Relaxed point defects in Li2Mg2SiTeS4 (Imm2)

Each is one defect in a periodic cell, named by the atoms that it adds and removes. Nearby atoms may have rearranged, and its site needn't be the most stable one. Unless it was free, the lattice is the bulk crystal's, which may come from another functional.

One S vacancy (Li10Mg10S19Si5Te5, charge +2), loosely relaxed in r2SCAN:
49
Lattice="0 7.9256 -5.8889 9.6843 1.9814 -2.9445 0 -3.9628 -11.7778" pbc="T T T"
Li 7.496 3.934 -17.41
Mg 3.852 3.962 -17.368
Te 0.02 1.994 -16.179
S 7.945 1.942 -16.057
S 7.916 5.963 -16.073
S 3.927 2.008 -15.943
Mg 5.896 1.413 -14.829
Si 9.626 5.963 -14.846
Mg 5.888 6.49 -14.813
Li 2.166 1.971 -14.399
Te 9.526 3.949 -13.254
S 1.793 0.022 -13.017
S 5.739 -0.01 -12.977
S 1.763 3.936 -12.969
Si 0.005 -0.038 -11.923
Li 7.597 0.064 -11.554
Mg 3.799 -0.009 -11.497
Li 7.514 7.965 -11.419
Li 7.693 3.931 -11.147
Mg 3.247 3.959 -11.003
Te 0.051 -1.975 -10.291
Te 0.026 5.908 -10.234
S 3.929 -1.986 -10.076
S 3.986 1.939 -10.054
S 4.057 5.961 -10.113
S 7.876 1.906 -9.97
S 7.906 5.983 -10.042
Li 2.203 -1.984 -8.471
Li 2.149 1.912 -8.496
Li 2.301 6.004 -8.472
Mg 5.865 5.952 -8.483
Mg 5.81 2.049 -8.419
S 1.802 3.96 -7.167
S 1.793 -0.031 -7.1
S 5.749 0.01 -7.098
S 5.71 4.012 -7.081
S 5.704 7.909 -7.111
S 1.795 7.953 -7.128
Si 0.024 -0.023 -5.967
Si 0.035 3.981 -6.018
Li 7.577 3.891 -5.674
Mg 3.852 0.046 -5.562
Mg 3.807 3.977 -5.583
Te 0.057 1.987 -4.406
S 4.017 2.021 -4.183
S 7.884 2.011 -4.15
Mg 5.838 1.928 -2.59
Li 2.239 1.994 -2.636
Si 0.008 0 -0.132

One Te vacancy (Li10Mg10S20Si5Te4, charge +2), loosely relaxed in r2SCAN:
49
Lattice="0 7.9256 -5.8889 9.6843 1.9814 -2.9445 0 -3.9628 -11.7778" pbc="T T T"
Mg 3.925 3.901 -17.26
Li 7.429 3.981 -17.34
S 4.006 1.919 -15.931
S 7.938 1.939 -15.872
S 7.876 5.938 -15.946
Si 9.654 6.039 -14.832
Li 2.27 2.037 -14.396
Mg 5.733 5.966 -14.441
Mg 5.78 1.987 -14.309
Te 9.661 7.983 -13.199
S 5.677 4.004 -13.055
S 1.826 -0.015 -12.957
S 5.876 -0.024 -12.994
S 1.743 3.98 -13.011
Si 0.042 0.511 -12.137
Mg 3.854 4.002 -11.467
Li 7.388 7.885 -11.519
Mg 4.021 0.025 -11.415
Li 7.381 3.968 -11.448
Li 7.527 0.005 -11.35
Te 0.005 2.06 -10.225
S 3.839 -1.986 -10.111
S 3.998 2.018 -10.118
S 7.905 1.998 -10.093
S 7.899 5.945 -10.08
S 3.986 5.97 -10.1
Si 9.674 9.411 -9.213
Li 2.248 5.902 -8.559
Li 2.307 1.973 -8.503
Mg 5.83 2.004 -8.537
Mg 5.808 5.924 -8.522
Li 2.247 -1.96 -8.401
Te 9.678 3.918 -7.326
S 5.662 0.017 -7.193
S 1.789 0.018 -7.133
S 1.802 3.954 -7.125
S 5.718 3.96 -7.142
S 1.785 7.945 -7.055
S 5.695 7.88 -7.104
Si 0.005 3.853 -6.052
Si 0.001 0.003 -6.04
Li 7.496 3.961 -5.657
Mg 3.863 0.016 -5.58
Mg 3.891 3.932 -5.571
Te 0.004 5.852 -4.384
S 3.982 1.977 -4.172
S 7.879 1.995 -4.112
Li 2.166 1.971 -2.724
Mg 5.738 1.936 -2.541

One Te vacancy (Li10Mg10S20Si5Te4, charge -2), relaxed in r2SCAN:
49
Lattice="0 7.9256 -5.8889 9.6843 1.9814 -2.9445 0 -3.9628 -11.7778" pbc="T T T"
Mg 3.79 3.95 -17.393
Li 7.556 3.83 -17.333
Te 0 1.971 -16.168
S 3.979 1.984 -15.953
S 7.88 5.956 -15.99
S 7.951 1.892 -15.889
Si 9.662 5.93 -14.823
Mg 5.907 1.955 -14.453
Mg 5.78 5.929 -14.463
Li 2.134 1.879 -14.4
Te 9.676 7.97 -13.255
S 1.753 3.994 -13.054
S 5.699 3.959 -13.06
S 1.806 -0.066 -12.968
S 5.829 -0.015 -13.014
Si -0.001 -3.627 -11.716
Si 0.046 -0.37 -11.632
Mg 3.852 -0.021 -11.541
Li 7.623 0.005 -11.501
Mg 3.833 3.96 -11.508
Li 7.537 4.018 -11.533
Li 7.5 7.972 -11.445
Te 0 2.037 -10.307
S 3.865 -1.982 -10.091
S 3.985 1.972 -10.127
S 7.907 1.999 -10.095
S 3.967 5.94 -10.102
S 7.889 5.951 -10.049
Si 9.682 5.989 -8.906
Li 2.049 -1.964 -8.588
Li 2.146 2.037 -8.591
Mg 5.82 1.983 -8.548
Li 2.175 5.996 -8.495
Mg 5.828 5.965 -8.518
S 5.709 -0.013 -7.17
S 5.696 3.96 -7.159
S 1.784 0.019 -7.149
S 1.791 3.973 -7.103
S 1.775 7.933 -7.111
S 5.717 7.933 -7.118
Si 0.003 0.044 -6.002
Mg 3.861 0.008 -5.589
Mg 3.849 3.976 -5.566
Li 7.458 3.945 -5.513
Te 0.003 1.988 -4.38
S 3.998 1.981 -4.197
S 7.916 1.982 -4.176
Mg 5.916 1.973 -2.666
Li 2.242 1.962 -2.565

One Li vacancy (Li9Mg10S20Si5Te5, charge -1), loosely relaxed in r2SCAN:
49
Lattice="0 7.9256 -5.8889 9.6843 1.9814 -2.9445 0 -3.9628 -11.7778" pbc="T T T"
Te 9.513 3.966 -19.085
Mg 3.93 3.966 -17.343
S 3.925 1.983 -15.953
S 7.918 2.026 -15.955
S 7.934 5.905 -15.961
Si 9.667 1.958 -14.843
Si 9.675 5.955 -14.841
Mg 5.843 1.993 -14.452
Li 2.094 1.976 -14.449
Mg 5.878 5.922 -14.448
S 1.797 -0.009 -12.987
S 5.722 0.017 -13.048
S 1.803 3.96 -12.986
S 5.729 3.957 -13.038
Mg 3.879 0 -11.474
Li 7.489 -0.05 -11.46
Mg 3.878 3.949 -11.478
Li 7.503 3.948 -11.479
Li 7.485 7.938 -11.452
Te 0.012 -1.992 -10.256
Te 0.023 1.978 -10.276
Te 0.02 5.964 -10.252
S 3.983 -1.965 -10.075
S 3.981 1.979 -10.079
S 3.978 5.929 -10.104
S 7.893 5.928 -10.076
S 7.898 1.967 -10.049
Si 9.667 5.976 -8.929
Li 2.214 -1.992 -8.514
Li 2.2 2.007 -8.514
Mg 5.823 1.977 -8.505
Li 2.236 5.972 -8.501
Mg 5.814 5.968 -8.51
S 5.728 -0.02 -7.152
S 5.67 7.927 -7.183
S 1.796 0.009 -7.111
S 1.782 3.993 -7.093
S 5.708 3.964 -7.141
S 1.791 7.911 -7.065
Si 0.006 0.001 -5.996
Mg 3.884 -0.006 -5.577
Mg 3.861 3.981 -5.567
Li 7.482 4.025 -5.556
Te 0.005 1.982 -4.379
S 3.968 1.985 -4.215
S 7.893 2.011 -4.182
Si 9.668 1.961 -3.035
Li 2.223 1.958 -2.605
Mg 5.812 1.966 -2.62

One Mg vacancy (Li10Mg9S20Si5Te5, charge -2), loosely relaxed in r2SCAN:
49
Lattice="0 7.9256 -5.8889 9.6843 1.9814 -2.9445 0 -3.9628 -11.7778" pbc="T T T"
Li 7.189 3.962 -17.337
S 4.011 1.996 -15.953
S 7.903 2 -15.937
S 7.901 5.943 -15.913
Li 2.221 1.993 -14.53
Mg 5.749 1.942 -14.395
Mg 5.763 5.938 -14.385
S 1.819 0.047 -12.99
S 5.738 -0.017 -12.978
S 1.792 3.946 -13.004
S 5.775 3.938 -12.992
Si 0.018 -0.004 -11.912
Si 0.011 3.956 -11.884
Li 7.528 -0.031 -11.466
Mg 3.89 3.934 -11.493
Mg 3.915 -0.079 -11.375
Li 7.523 3.915 -11.437
Li 7.528 7.957 -11.429
Te 0.021 -2.001 -10.325
Te 0.026 1.968 -10.252
Te 0.084 5.924 -10.23
S 3.989 1.985 -10.076
S 4 5.914 -10.139
S 7.931 5.919 -10.108
S 4.001 -1.98 -10.023
S 7.929 1.948 -10.007
Li 2.238 -2.008 -8.581
Li 2.232 1.977 -8.501
Mg 5.822 1.965 -8.497
Mg 5.841 5.991 -8.535
Li 2.395 5.969 -8.39
Te 9.613 7.959 -7.384
S 5.708 3.965 -7.182
S 5.611 7.889 -7.213
S 1.811 -0.016 -7.103
S 5.777 0.004 -7.098
S 1.823 3.953 -7.096
Si 0.043 -0.013 -5.959
Si 0.015 3.979 -6.017
Mg 3.905 0.005 -5.56
Li 7.438 4.004 -5.58
Mg 3.919 4.047 -5.507
Te 0.012 2.003 -4.374
S 3.927 1.994 -4.222
S 7.708 2.025 -4.165
Si 9.577 1.987 -3.191
Mg 5.724 1.93 -2.568
Li 2.259 1.999 -2.553
S 1.532 0.005 -1.459

One Mg vacancy (Li10Mg9S20Si5Te5, charge -1, atomic moments summing to 0.6 μB), loosely relaxed in r2SCAN:
49
Lattice="0 7.9256 -5.8889 9.6843 1.9814 -2.9445 0 -3.9628 -11.7778" pbc="T T T"
Li 4.249 3.957 -17.257
S 3.957 1.994 -15.952
S 8.005 5.903 -15.953
S 7.967 2.051 -15.943
Mg 5.844 2.01 -14.455
Mg 5.919 5.937 -14.452
Li 2.212 1.991 -14.384
S 5.795 0.026 -13.051
S 1.853 -0.002 -12.993
S 1.882 3.983 -12.975
S 5.779 3.974 -13.025
Si 0.042 -0.009 -11.903
Si 0.065 3.961 -11.897
Li 7.556 -0.067 -11.461
Mg 3.959 -0.012 -11.456
Li 7.574 3.862 -11.523
Mg 3.948 3.975 -11.451
Li 7.549 7.931 -11.462
Te 0.076 -2.001 -10.281
Te 0.099 1.972 -10.256
Te 0.087 5.937 -10.246
S 7.954 5.86 -10.154
S 4.109 -1.969 -10.119
S 4.05 1.993 -10.077
S 7.952 1.94 -10.03
S 4.029 5.952 -10.043
Si 9.683 5.929 -8.959
Li 2.349 -2.008 -8.587
Mg 5.939 5.904 -8.562
Li 2.282 2.004 -8.496
Mg 5.874 1.969 -8.487
Li 2.262 5.941 -8.464
S 6.26 7.919 -7.258
Te 9.376 7.934 -7.336
S 1.854 -0.005 -7.099
S 5.779 -0.016 -7.123
S 5.723 3.962 -7.125
S 1.824 7.871 -7.084
S 1.835 3.986 -7.035
Si 0.064 -0.022 -5.986
Mg 3.934 -0.009 -5.556
Li 7.514 4.094 -5.573
Mg 3.917 3.978 -5.479
Te 0.038 1.984 -4.381
S 7.936 2.059 -4.272
S 4.018 1.948 -4.142
Mg 5.948 2.023 -2.668
Li 2.246 1.942 -2.547
Si 0.023 0.019 -0.18

One Si vacancy (Li10Mg10S20Si4Te5, charge -4), loosely relaxed in r2SCAN:
49
Lattice="0 7.9256 -5.8889 9.6843 1.9814 -2.9445 0 -3.9628 -11.7778" pbc="T T T"
Mg 3.825 3.954 -17.519
Li 7.71 3.92 -17.443
S 4.038 2.023 -15.951
S 7.905 2.018 -15.908
S 7.917 5.967 -15.931
Li 2.119 1.907 -14.509
Mg 5.877 1.917 -14.404
Mg 5.829 5.905 -14.416
Te 9.667 0.015 -13.243
S 5.673 -0.028 -12.999
S 5.762 3.923 -13.005
S 1.805 3.979 -12.995
S 1.798 0.021 -12.948
Si 0.018 3.993 -11.852
Si 0.002 -0.111 -11.815
Li 7.572 0.038 -11.557
Mg 3.878 3.943 -11.476
Mg 3.827 -0.066 -11.45
Li 7.544 3.945 -11.419
Li 7.383 8.021 -11.371
Te 0.011 1.998 -10.273
Te 0.009 5.938 -10.194
S 3.986 -2.026 -10.055
S 3.965 1.959 -10.075
S 4.038 5.935 -10.14
S 7.903 5.91 -10.06
S 7.864 1.959 -9.975
Si 9.66 1.999 -8.839
Li 2.082 -1.932 -8.609
Li 2.164 1.952 -8.495
Mg 5.801 2.002 -8.459
Mg 5.874 6.049 -8.52
Li 2.338 6.017 -8.419
Te 9.624 3.982 -7.289
S 5.641 -0.031 -7.167
S 5.607 4.036 -7.194
S 2.017 7.874 -7.199
S 1.773 3.898 -7.125
S 5.857 7.984 -7.111
S 1.763 -0.011 -7.036
Si 0.003 4.042 -5.93
Mg 3.79 4.023 -5.563
Mg 3.841 0.061 -5.514
Li 7.347 3.895 -5.515
Te 0.069 5.95 -4.468
S 7.645 2.006 -4.326
S 3.835 2.051 -4.192
Mg 5.896 1.981 -2.784
Li 2.187 1.855 -2.499

One Si vacancy (Li10Mg10S20Si4Te5, charge -3, atomic moments summing to 0.6 μB), loosely relaxed in r2SCAN:
49
Lattice="0 7.9256 -5.8889 9.6843 1.9814 -2.9445 0 -3.9628 -11.7778" pbc="T T T"
Li 7.769 3.988 -17.471
Mg 3.902 3.922 -17.4
S 7.905 2.064 -15.951
S 4.008 1.968 -15.919
S 7.913 5.989 -15.938
Si 9.675 1.913 -14.782
Li 2.055 1.945 -14.523
Mg 5.878 1.925 -14.4
Mg 5.824 5.919 -14.412
Te 9.663 0.04 -13.268
Te 9.676 7.929 -13.14
S 1.785 0.046 -12.978
S 5.69 -0.024 -12.988
S 5.751 3.932 -13.017
S 1.796 3.99 -13.007
Si 0.014 4.008 -11.865
Mg 3.829 -0.046 -11.458
Li 7.583 0.059 -11.545
Mg 3.872 3.936 -11.485
Li 7.528 3.94 -11.438
Li 7.4 7.988 -11.366
Te 0.007 2.019 -10.279
S 3.973 -2.012 -10.055
S 3.966 1.962 -10.076
S 4.023 5.916 -10.116
S 7.895 5.895 -10.061
S 7.868 1.974 -9.976
Si 9.659 2.008 -8.847
Li 2.068 -1.927 -8.609
Li 2.166 1.923 -8.515
Mg 5.795 1.993 -8.463
Mg 5.859 6.006 -8.508
Li 2.303 5.891 -8.444
Te 9.616 4.002 -7.281
S 5.613 4.008 -7.159
S 2.105 7.806 -7.187
S 5.654 -0.027 -7.146
S 1.793 3.851 -7.114
S 5.858 7.951 -7.095
S 1.765 -0.009 -7.029
Si 0.007 4.032 -5.963
Mg 3.846 0.029 -5.512
Mg 3.805 3.957 -5.525
Li 7.367 3.953 -5.507
Te 0.1 6.092 -4.684
S 7.627 2.019 -4.314
S 3.847 1.985 -4.124
Mg 5.892 1.979 -2.712
Li 2.112 1.893 -2.473

One interstitial S atom (Li10Mg10S21Si5Te5, charge -2), loosely relaxed in r2SCAN:
51
Lattice="0 7.9256 -5.8889 9.6843 1.9814 -2.9445 0 -3.9628 -11.7778" pbc="T T T"
Li 7.526 3.979 -17.422
Mg 3.81 3.976 -17.296
S 7.859 1.915 -16.108
Te 0.011 2.017 -16.128
S 7.858 5.962 -16.069
S 4.053 2.038 -15.886
Li 2.175 2.009 -14.472
Mg 5.92 2.036 -14.368
Mg 5.876 5.956 -14.406
Te 9.68 3.926 -13.596
Te 9.67 7.855 -13.294
S 1.862 -0.061 -13.17
S 5.713 0.017 -13.054
S 1.839 3.991 -13.119
S 5.753 3.997 -12.967
Si 0.021 -0.01 -12.141
Si 0.004 4.015 -12.05
Mg 3.853 0.025 -11.487
Li 7.498 -0.007 -11.537
Mg 3.82 3.968 -11.465
Li 7.557 7.94 -11.516
Li 7.363 4.023 -11.145
S 9.651 3.999 -10.547
Te 0.016 -1.879 -10.363
S 4.005 -1.94 -10.085
S 3.888 1.979 -10.064
S 3.972 5.868 -9.969
S 7.693 1.729 -9.934
S 7.714 6.253 -9.832
Si 9.663 2.26 -9.197
Si 9.677 5.67 -9.141
Li 2.209 -1.963 -8.582
Li 2.085 5.949 -8.556
Mg 5.724 1.912 -8.455
Mg 5.767 5.947 -8.36
Li 2.253 2.017 -8.252
S 5.682 -0.049 -7.067
S 5.7 3.906 -7.075
S 1.789 7.939 -7.081
S 5.649 7.96 -7.058
S 1.952 -0.24 -6.977
S 1.959 4.243 -6.903
Si 0.002 7.897 -5.946
Li 7.506 3.87 -5.597
Mg 3.893 -0.094 -5.455
Mg 3.914 3.999 -5.436
Te 0.012 1.939 -4.29
S 4.017 1.948 -4.159
S 7.903 1.994 -4.142
Li 2.229 1.889 -2.651
Mg 5.866 1.958 -2.604

One interstitial S atom (Li10Mg10S21Si5Te5, charge -1, atomic moments summing to 0.7 μB), loosely relaxed in r2SCAN:
51
Lattice="0 7.9256 -5.8889 9.6843 1.9814 -2.9445 0 -3.9628 -11.7778" pbc="T T T"
Li 7.52 3.973 -17.411
Mg 3.828 3.967 -17.303
Te 0.009 1.989 -16.152
S 7.875 1.941 -16.069
S 7.872 5.967 -16.062
S 4.031 2.017 -15.907
Li 2.182 2.001 -14.464
Mg 5.897 2.01 -14.39
Mg 5.861 5.953 -14.43
Te 9.678 3.956 -13.519
Te 9.672 7.895 -13.304
S 1.851 -0.038 -13.134
S 5.725 0.007 -13.056
S 1.83 3.999 -13.12
S 5.736 3.987 -13.013
Si 0.024 -0.009 -12.085
Si 0.009 4.02 -12.044
Mg 3.868 0.01 -11.499
Li 7.502 0.006 -11.538
Mg 3.828 3.966 -11.491
Li 7.541 7.937 -11.519
Li 7.327 4.022 -11.251
S 9.64 4.016 -10.42
Te 0.019 -1.909 -10.346
S 3.997 -1.948 -10.097
S 3.922 1.979 -10.099
S 7.726 1.806 -9.96
S 3.964 5.869 -10.009
S 7.727 6.187 -9.861
Si 9.67 2.218 -9.085
Si 9.672 5.74 -9.012
Li 2.212 -1.948 -8.587
Li 2.105 5.942 -8.564
Mg 5.727 1.924 -8.463
Li 2.266 2.019 -8.373
Mg 5.739 5.937 -8.377
S 5.692 -0.05 -7.096
S 5.699 3.907 -7.085
S 1.797 7.909 -7.087
S 5.665 7.945 -7.071
S 1.929 -0.159 -7.008
S 1.929 4.173 -6.938
Si 0.006 7.897 -5.966
Li 7.475 3.884 -5.559
Mg 3.909 -0.075 -5.474
Mg 3.917 3.976 -5.449
Te 0.013 1.949 -4.213
S 4.012 1.944 -4.156
S 7.903 1.967 -4.146
Li 2.255 1.899 -2.611
Mg 5.861 1.951 -2.603

One interstitial Te atom (Li10Mg10S20Si5Te6, charge -2), loosely relaxed in r2SCAN:
51
Lattice="0 7.9256 -5.8889 9.6843 1.9814 -2.9445 0 -3.9628 -11.7778" pbc="T T T"
Mg 3.876 3.913 -17.316
Li 7.642 4.081 -17.217
S 7.922 1.889 -16.051
S 4.068 1.882 -16.022
S 7.842 6.125 -15.854
Li 2.338 1.679 -14.49
Mg 5.905 1.934 -14.458
Mg 5.779 5.964 -14.402
S 1.358 3.718 -13.956
S 5.768 3.94 -13.109
S 1.848 -0.146 -13.022
S 5.687 0.016 -13.006
Si 0.18 3.882 -12.255
Si 0.007 -0.086 -11.96
Si 0.02 -3.943 -11.779
Li 7.669 4.206 -11.756
Li 7.492 0.13 -11.465
Mg 3.862 -0.006 -11.407
Mg 4.346 4.01 -11.159
Te 1.864 5.172 -10.941
Li 6.419 7.789 -10.948
Te 0.125 1.959 -10.53
S 7.716 2.304 -10.349
Te 0.06 -1.915 -10.231
S 8.007 6.05 -10.205
S 3.937 -2.023 -10.087
S 4.142 1.923 -10.005
S 4.595 6.144 -9.896
Si 9.381 2.235 -9.059
Li 2.246 2.056 -8.612
Mg 6.05 1.829 -8.395
Li 2.537 6.01 -8.449
Li 2.325 -1.97 -8.283
Mg 6.295 5.894 -8.249
S 1.53 0.167 -7.205
Te 8.628 0.901 -7.168
S 1.991 4.029 -7.194
S 5.224 -0.108 -7.129
S 5.798 3.868 -7.07
S 1.788 7.933 -7.077
S 5.851 7.914 -6.956
Si 0.133 4.14 -6.197
Li 7.661 3.669 -5.65
Mg 3.934 3.829 -5.561
Mg 3.426 -0.167 -5.535
Te 0.005 2.254 -4.57
Te 0.113 5.898 -4.425
S 3.977 1.837 -4.154
S 7.836 1.969 -3.908
Li 2.103 1.901 -2.705
Mg 5.774 1.941 -2.476

One interstitial Si atom (Li10Mg10S20Si6Te5, charge +4), loosely relaxed in r2SCAN:
51
Lattice="0 7.9256 -5.8889 9.6843 1.9814 -2.9445 0 -3.9628 -11.7778" pbc="T T T"
Li 7.422 3.974 -17.373
Mg 3.763 4.033 -17.327
S 7.907 2.01 -16.026
S 3.887 2.051 -15.959
S 7.937 5.948 -16.014
Si 9.682 1.961 -14.879
Mg 5.855 1.664 -14.702
Mg 5.894 5.952 -14.67
Li 2.105 1.91 -14.456
Te 9.662 0.021 -13.233
S 1.775 3.928 -13.105
S 1.783 0.009 -13.026
S 5.686 0.049 -13.012
S 5.775 4.215 -12.79
Si 0.021 3.938 -11.939
Li 7.494 -0.052 -11.558
Si 5.872 5.927 -11.563
Mg 3.81 -0.034 -11.496
Mg 3.608 3.725 -11.495
Li 7.751 3.692 -11.443
Li 7.812 8.092 -11.39
Te 0.028 1.979 -10.327
Te 0.164 5.915 -10.285
S 4.18 5.922 -10.272
S 7.592 5.844 -10.109
S 3.926 -1.943 -10.035
S 7.904 1.818 -10.031
S 3.981 1.913 -10.031
Mg 5.894 2.252 -8.69
Li 2.162 1.935 -8.562
Li 2.142 -1.993 -8.549
Li 2.142 6.014 -8.318
Mg 5.848 5.962 -8.228
Te 9.578 3.978 -7.414
Te 9.569 7.913 -7.426
S 1.776 -0.005 -7.174
S 1.727 3.935 -7.22
S 5.607 3.916 -7.055
S 1.735 7.995 -7.131
S 5.614 7.988 -7.098
S 5.824 -0.261 -6.869
Si 0.025 -0.038 -6.011
Si 0.046 3.975 -6.015
Mg 3.63 0.198 -5.574
Li 7.452 3.975 -5.57
Mg 3.733 4.002 -5.503
S 7.82 2.06 -4.153
S 3.884 2.025 -4.149
Si 9.63 2.049 -3.086
Li 2.114 2.035 -2.611
Mg 5.766 2.011 -2.603

One interstitial Si atom (Li10Mg10S20Si6Te5, charge +3, atomic moments summing to 0.5 μB), loosely relaxed in r2SCAN:
51
Lattice="0 7.9256 -5.8889 9.6843 1.9814 -2.9445 0 -3.9628 -11.7778" pbc="T T T"
Li 7.48 3.927 -17.428
Mg 3.816 3.972 -17.369
S 7.928 2.006 -15.992
S 7.849 5.918 -16.01
S 4.001 2.076 -15.888
Si 9.603 5.9 -14.853
Mg 5.773 5.93 -14.717
Mg 5.932 1.759 -14.565
Li 2.162 1.953 -14.441
Te 9.638 3.942 -13.22
S 1.679 3.929 -13.066
S 1.805 0.024 -13.028
S 5.733 0.041 -12.97
S 5.548 4.207 -12.871
Si 0.027 -0.015 -11.921
Si 5.702 5.938 -11.611
Mg 3.819 -0.007 -11.497
Li 7.538 -0.033 -11.505
Li 7.557 3.708 -11.467
Mg 3.488 3.742 -11.443
Li 7.62 8.114 -11.445
S 7.44 5.905 -10.397
Te 0.003 -1.968 -10.293
Te 0.034 5.909 -10.276
S 3.988 5.961 -10.312
S 3.841 -1.968 -10.122
S 3.948 1.921 -10.006
S 7.852 1.859 -9.995
Si 9.665 1.978 -8.923
Mg 5.85 2.157 -8.595
Li 2.132 -2.009 -8.531
Li 2.125 1.98 -8.522
Li 2.13 5.948 -8.367
Mg 5.886 5.955 -8.402
S 1.703 -0.015 -7.19
S 2.057 3.934 -7.109
S 5.776 3.963 -7.09
S 1.788 7.944 -7.138
S 5.664 7.934 -7.145
S 5.603 -0.249 -6.988
Si 0.273 3.949 -5.992
Mg 3.521 0.264 -5.574
Li 7.59 3.978 -5.574
Mg 3.963 4.045 -5.467
Te 0.056 1.964 -4.381
Te 0.01 5.938 -4.419
S 4.018 2.044 -4.138
S 7.885 2.041 -4.14
Li 2.25 2.007 -2.576
Mg 5.872 2.005 -2.575
Si 0.01 0.013 -0.122

S in place of one Li atom (Li9Mg10S21Si5Te5, charge +1), loosely relaxed in r2SCAN:
50
Lattice="0 7.9256 -5.8889 9.6843 1.9814 -2.9445 0 -3.9628 -11.7778" pbc="T T T"
Mg 3.754 3.91 -17.215
S 6.978 3.895 -17.009
S 7.765 1.838 -15.891
S 3.872 1.892 -15.945
S 7.87 6.148 -15.855
Si 9.68 2.018 -14.883
Li 2.05 2.03 -14.462
Mg 5.738 5.927 -14.404
Mg 5.66 1.952 -14.332
Te 9.648 0.029 -13.301
Te 9.656 3.969 -13.258
S 1.747 0.046 -13.073
S 5.702 -0.059 -12.99
S 1.787 3.992 -13.001
S 5.68 3.956 -13.023
Si 0.025 4.023 -11.868
Mg 3.815 0.002 -11.467
Li 7.489 0.106 -11.483
Li 7.472 3.937 -11.496
Li 7.474 7.898 -11.51
Mg 3.861 3.982 -11.43
Te 0.04 5.989 -10.242
S 3.89 -1.979 -10.09
S 3.966 1.979 -10.099
S 7.965 5.916 -10.133
S 7.912 2.017 -10.037
S 4.053 5.958 -10.023
Mg 5.976 5.778 -8.595
Li 2.157 -1.944 -8.494
Mg 5.812 1.944 -8.529
Li 2.209 1.951 -8.539
Li 2.273 5.921 -8.495
Te 9.62 7.95 -7.443
S 5.695 -0.019 -7.15
S 1.864 7.941 -7.157
S 1.817 0.008 -7.092
S 1.871 3.938 -7.141
S 5.734 3.92 -7.128
S 5.772 7.808 -6.96
Si 0.071 3.97 -6.062
Si 0.023 0.033 -5.996
Li 7.551 3.902 -5.69
Mg 3.894 -0.02 -5.554
Mg 3.892 3.877 -5.546
Te 0.074 2.029 -4.393
S 7.949 1.981 -4.264
S 4.082 1.912 -4.115
Mg 5.992 2.027 -2.661
Li 2.261 2.007 -2.634
Si 0.054 -0.002 -0.201

S in place of one Li atom (Li9Mg10S21Si5Te5, charge +3), loosely relaxed in r2SCAN:
50
Lattice="0 7.9256 -5.8889 9.6843 1.9814 -2.9445 0 -3.9628 -11.7778" pbc="T T T"
Te 9.578 3.922 -19.047
S 7.301 3.912 -17.98
Mg 3.786 4.007 -17.239
S 3.939 2.01 -15.968
S 8 5.997 -15.908
S 7.968 1.922 -15.839
Mg 5.831 2.106 -14.39
Mg 5.9 5.975 -14.363
Li 2.355 1.892 -14.222
Te 9.644 7.859 -13.332
S 1.895 3.944 -13.084
S 1.849 -0.076 -12.963
S 5.728 0.113 -13.038
S 5.749 4.038 -12.974
Si 0.148 3.884 -11.955
Si 0.087 -0.024 -11.838
Li 7.464 0.019 -11.464
Li 7.539 3.922 -11.489
Mg 3.87 3.987 -11.453
Mg 3.907 0.069 -11.439
Li 7.496 7.911 -11.365
Te 0.111 1.981 -10.261
Te 0.043 -1.985 -10.183
S 4.127 -1.935 -10.122
S 7.867 1.983 -10.08
S 3.99 2.039 -10.046
S 7.825 5.895 -10.039
S 3.723 5.986 -10.048
Si 9.674 1.968 -9.036
Si 9.577 5.778 -8.914
Mg 5.701 5.691 -8.696
Li 2.371 -1.954 -8.524
Mg 5.832 1.99 -8.471
Li 2.273 2.033 -8.434
Li 2.079 5.895 -8.366
S 5.735 7.972 -7.49
Te 9.65 3.846 -7.282
S 1.795 0.009 -7.149
S 5.777 0.02 -7.077
S 5.665 3.975 -7.076
S 1.706 3.98 -6.975
S 1.778 7.87 -7.007
Mg 3.852 0.028 -5.587
Li 7.471 4.016 -5.566
Mg 3.819 3.953 -5.507
S 7.914 1.997 -4.173
S 3.902 1.964 -4.147
Si 9.65 2.087 -3.026
Mg 5.833 2.307 -2.806
Li 2.17 1.932 -2.572

S in place of one Li atom (Li9Mg10S21Si5Te5, charge -1), loosely relaxed in r2SCAN:
50
Lattice="0 7.9256 -5.8889 9.6843 1.9814 -2.9445 0 -3.9628 -11.7778" pbc="T T T"
Te 9.405 4.045 -19.151
S 6.39 3.381 -17.735
Mg 4.019 3.835 -17.15
S 7.999 5.918 -15.902
S 3.754 1.851 -15.788
S 7.952 1.97 -15.755
Li 1.88 1.959 -14.374
Mg 5.782 1.963 -14.413
Mg 5.93 5.885 -14.442
S 5.791 -0.018 -13.005
S 5.752 3.93 -13.031
S 1.832 3.962 -12.961
S 1.803 -0.008 -12.926
Si 0.045 -0.006 -11.755
Si 0.048 3.999 -11.835
Mg 3.908 -0.062 -11.472
Mg 3.895 3.874 -11.494
Li 7.524 3.925 -11.484
Li 7.558 -0.054 -11.416
Li 7.526 7.98 -11.434
Te 0.087 -2.01 -10.186
Te 0.079 2.029 -10.176
Te 0.068 6.014 -10.218
S 4.024 -2.001 -10.05
S 4.023 1.915 -10.086
S 3.965 5.854 -10.149
S 7.881 5.926 -10.096
S 7.932 1.979 -10.018
Si 9.659 6.025 -8.951
Mg 5.821 5.846 -8.577
Li 2.286 -1.988 -8.462
Mg 5.848 1.917 -8.504
Li 2.278 2.038 -8.482
Li 2.289 6.032 -8.487
S 5.28 8.013 -7.625
S 5.642 3.907 -7.156
S 5.78 -0.062 -7.135
S 1.824 0.036 -7.089
S 1.776 4.047 -7.105
S 1.902 7.945 -7.012
Si 0.038 0.048 -5.963
Li 7.457 4.251 -5.652
Mg 3.922 -0.056 -5.584
Mg 3.809 3.97 -5.556
Te 0.035 2.069 -4.37
S 8.007 2.149 -4.297
S 3.999 1.957 -4.244
Mg 5.959 2.16 -2.81
Li 2.306 1.974 -2.558
Si 0.056 0.045 -0.128
